Relaxed point defects in InCdNaI4 (Pnma)

Each is one defect in a periodic cell, named by the atoms that it adds and removes. Nearby atoms may have rearranged, and its site needn't be the most stable one. Unless it was free, the lattice is the bulk crystal's, which may come from another functional.

In in place of one Na atom (Cd12I48In13Na11, charge +1, atomic moments summing to 0.7 μB), relaxed in r2SCAN:
84
Lattice="0 -13.3898 0 -13.9697 0 0 0 0 -16.7669" pbc="T T T"
I -5.31 -12.277 -16.38
I -5.277 -7.809 -16.33
I -5.281 -3.355 -16.327
I -1.188 -7.808 -15.377
I -1.186 -3.352 -15.377
I -1.214 -12.278 -15.345
Cd -8.066 -12.275 -15.155
Cd -8.041 -7.808 -15.139
Cd -8.04 -3.352 -15.136
Na -12.928 -10.054 -15.024
Na -12.905 -5.58 -15.045
Na -12.926 -1.11 -15.024
I -10.821 -12.277 -14.135
I -10.804 -7.822 -14.106
I -10.799 -3.338 -14.109
In -3.146 -10.023 -13.813
In -3.123 -5.58 -13.794
In -3.145 -1.141 -13.81
I -7.271 -10.071 -13.264
I -7.261 -5.579 -13.28
I -7.271 -1.093 -13.267
I -0.284 -10.049 -11.865
I -0.253 -5.579 -11.863
I -0.282 -1.112 -11.866
In -10.194 -9.996 -11.39
In -10.196 -1.169 -11.386
In -10.146 -5.584 -11.346
I -3.862 -12.275 -11.025
I -3.817 -7.807 -11
I -3.819 -3.354 -10.998
Na -5.942 -10.023 -10.189
Na -5.944 -1.139 -10.191
Na -5.924 -5.582 -10.141
Cd -1.112 -12.275 -10
Cd -1.059 -7.808 -10.003
Cd -1.06 -3.352 -10.001
I -8.186 -7.823 -9.801
I -8.187 -3.345 -9.802
I -8.227 -12.275 -9.65
I -12.298 -12.275 -8.825
I -12.253 -7.836 -8.825
I -12.253 -3.323 -8.824
I -1.743 -10.049 -7.952
I -1.742 -1.112 -7.951
I -1.678 -5.58 -7.925
I -5.787 -10.063 -6.983
I -5.774 -5.578 -6.984
I -5.79 -1.097 -6.982
Cd -12.942 -10.059 -6.805
Cd -12.892 -5.58 -6.775
Cd -12.943 -1.1 -6.803
Na -8.06 -7.775 -6.681
Na -8.064 -3.384 -6.683
In -7.937 -12.275 -6.607
I -10.09 -10.074 -5.821
I -10.092 -1.084 -5.819
I -10.144 -5.581 -5.75
In -3.82 -7.773 -5.375
In -3.819 -3.382 -5.373
In -3.677 -12.275 -5.339
I -13.657 -12.274 -4.902
I -13.654 -7.849 -4.912
I -13.655 -3.31 -4.913
I -6.736 -12.274 -3.494
I -6.718 -7.812 -3.505
I -6.715 -3.349 -3.505
In -10.809 -12.275 -2.886
In -10.798 -7.82 -2.937
In -10.797 -3.341 -2.938
I -3.184 -10.058 -2.65
I -3.167 -5.58 -2.66
I -3.183 -1.104 -2.649
Na -1.037 -7.828 -1.751
Na -1.036 -3.331 -1.752
Na -1.069 -12.276 -1.694
Cd -5.944 -10.011 -1.597
Cd -5.94 -5.582 -1.608
Cd -5.943 -1.155 -1.594
I -12.766 -10.062 -1.408
I -12.741 -5.58 -1.449
I -12.764 -1.099 -1.408
I -8.703 -10.038 -0.437
I -8.703 -5.577 -0.432
I -8.701 -1.124 -0.432

In in place of one Cd atom (Cd11I48In13Na12, charge +1), relaxed in r2SCAN:
84
Lattice="0 -13.3898 0 -13.9697 0 0 0 0 -16.7669" pbc="T T T"
I -5.299 -12.277 -16.27
I -5.323 -7.844 -16.328
I -5.323 -3.327 -16.321
I -1.187 -12.272 -15.362
I -1.204 -7.797 -15.362
I -1.205 -3.362 -15.364
In -8.016 -12.283 -15.173
Cd -8.056 -7.762 -15.152
Na -12.931 -10.015 -15.064
Cd -8.055 -3.421 -15.148
Na -12.932 -1.144 -15.065
Na -12.906 -5.58 -15.033
I -10.738 -12.276 -14.197
I -10.781 -7.831 -14.126
I -10.781 -3.335 -14.13
In -3.107 -10.031 -13.778
In -3.143 -5.578 -13.775
In -3.108 -1.127 -13.778
I -7.275 -10.131 -13.324
I -7.228 -5.589 -13.263
I -7.277 -1.043 -13.324
I -0.247 -10.045 -11.884
I -0.266 -5.579 -11.875
I -0.246 -1.115 -11.884
In -10.149 -5.584 -11.328
In -10.205 -10.039 -11.209
In -10.206 -1.129 -11.21
I -3.809 -12.274 -11.013
I -3.821 -7.818 -11.006
I -3.819 -3.342 -11.006
Na -5.88 -10.066 -10.055
Na -5.897 -5.578 -10.088
Na -5.878 -1.098 -10.056
Cd -1.051 -12.275 -10
Cd -1.054 -7.81 -10.003
Cd -1.052 -3.348 -10.003
I -8.183 -12.279 -9.79
I -8.158 -7.844 -9.846
I -8.16 -3.321 -9.844
I -12.258 -12.273 -8.823
I -12.251 -7.811 -8.827
I -12.252 -3.349 -8.825
I -1.702 -10.043 -7.951
I -1.705 -1.117 -7.952
I -1.706 -5.578 -7.949
I -5.802 -5.577 -6.962
I -5.791 -10.047 -6.935
I -5.79 -1.109 -6.935
Cd -12.915 -10.038 -6.766
Cd -12.913 -5.58 -6.765
Cd -12.914 -1.12 -6.765
Na -8.061 -7.82 -6.683
Na -8.061 -3.337 -6.681
Na -8.054 -12.274 -6.649
I -10.153 -10.041 -5.778
I -10.148 -5.579 -5.766
I -10.153 -1.117 -5.77
In -3.798 -12.271 -5.438
In -3.823 -7.803 -5.435
In -3.825 -3.351 -5.43
I -13.709 -12.274 -4.906
I -13.7 -7.81 -4.898
I -13.701 -3.349 -4.899
I -6.688 -12.269 -3.454
I -6.757 -7.815 -3.491
I -6.754 -3.342 -3.488
In -10.852 -12.274 -3.013
In -10.853 -7.806 -3.005
In -10.852 -3.355 -3.004
I -3.147 -10.049 -2.615
I -3.192 -5.581 -2.609
I -3.146 -1.112 -2.611
Na -1.027 -12.273 -1.739
Cd -5.895 -10.004 -1.676
Na -1.056 -7.804 -1.74
Na -1.054 -3.357 -1.74
Cd -5.895 -1.15 -1.669
Cd -5.941 -5.58 -1.637
I -12.768 -10.037 -1.416
I -12.771 -5.581 -1.413
I -12.768 -1.121 -1.417
I -8.706 -5.582 -0.452
I -8.678 -10.145 -0.395
I -8.683 -1.015 -0.398

In in place of one Cd atom (Cd11I48In13Na12, charge -1), relaxed in r2SCAN:
84
Lattice="0 -13.3898 0 -13.9697 0 0 0 0 -16.7669" pbc="T T T"
I -5.163 -12.283 -16.501
I -5.211 -7.792 -16.375
I -5.209 -3.38 -16.373
I -1.198 -7.815 -15.353
I -1.197 -3.343 -15.352
I -1.232 -12.276 -15.335
Cd -8.02 -7.806 -15.182
Cd -8.018 -3.35 -15.18
In -8.269 -12.274 -15.125
Na -12.937 -10.064 -14.987
Na -12.914 -5.58 -15.016
Na -12.935 -1.097 -14.984
I -10.818 -7.818 -14.181
I -10.813 -3.343 -14.178
In -3.221 -10.045 -13.815
In -3.172 -5.579 -13.829
In -3.221 -1.114 -13.812
I -11.2 -12.275 -13.648
I -7.254 -5.582 -13.291
I -7.174 -9.822 -13.186
I -7.172 -1.335 -13.184
I -0.277 -5.581 -11.868
I -0.325 -10.014 -11.838
I -0.325 -1.141 -11.839
In -10.106 -9.977 -11.358
In -10.1 -1.188 -11.356
In -10.103 -5.586 -11.337
I -3.852 -12.275 -11.007
I -3.831 -7.797 -11.005
I -3.833 -3.369 -11.003
Na -5.981 -9.992 -10.147
Na -5.951 -5.589 -10.13
Na -5.98 -1.169 -10.144
Cd -1.082 -12.273 -10.002
Cd -1.077 -7.806 -9.996
Cd -1.075 -3.351 -9.997
I -8.189 -12.275 -9.832
I -8.206 -7.748 -9.675
I -8.201 -3.42 -9.674
I -12.271 -12.272 -8.821
I -12.28 -7.807 -8.807
I -12.279 -3.35 -8.804
I -1.714 -10.049 -7.931
I -1.702 -5.581 -7.947
I -1.715 -1.109 -7.927
I -5.78 -10.036 -7.002
I -5.734 -5.579 -6.995
I -5.781 -1.122 -7.001
Cd -12.91 -10.044 -6.76
Cd -12.907 -5.58 -6.751
Cd -12.911 -1.113 -6.76
Na -8.025 -12.273 -6.682
Na -8.011 -7.788 -6.558
Na -8.011 -3.37 -6.557
I -10.145 -10.046 -5.746
I -10.149 -5.578 -5.746
I -10.146 -1.112 -5.748
In -3.846 -12.272 -5.458
In -3.775 -7.799 -5.48
In -3.774 -3.359 -5.483
I -13.692 -12.275 -4.878
I -13.707 -7.813 -4.893
I -13.708 -3.345 -4.892
I -6.73 -12.279 -3.539
I -6.597 -7.781 -3.549
I -6.598 -3.384 -3.548
In -10.804 -12.274 -2.947
In -10.77 -7.813 -2.911
In -10.777 -3.345 -2.914
I -3.135 -10.024 -2.719
I -3.095 -5.58 -2.684
I -3.132 -1.137 -2.719
Na -1.132 -12.271 -1.697
Na -1.047 -7.814 -1.74
Na -1.049 -3.346 -1.739
Cd -5.895 -10.068 -1.631
Cd -5.858 -5.584 -1.639
Cd -5.89 -1.104 -1.633
I -12.774 -10.058 -1.389
I -12.763 -5.579 -1.381
I -12.776 -1.103 -1.387
I -8.682 -9.791 -0.623
I -8.677 -1.372 -0.624
I -8.63 -5.582 -0.47
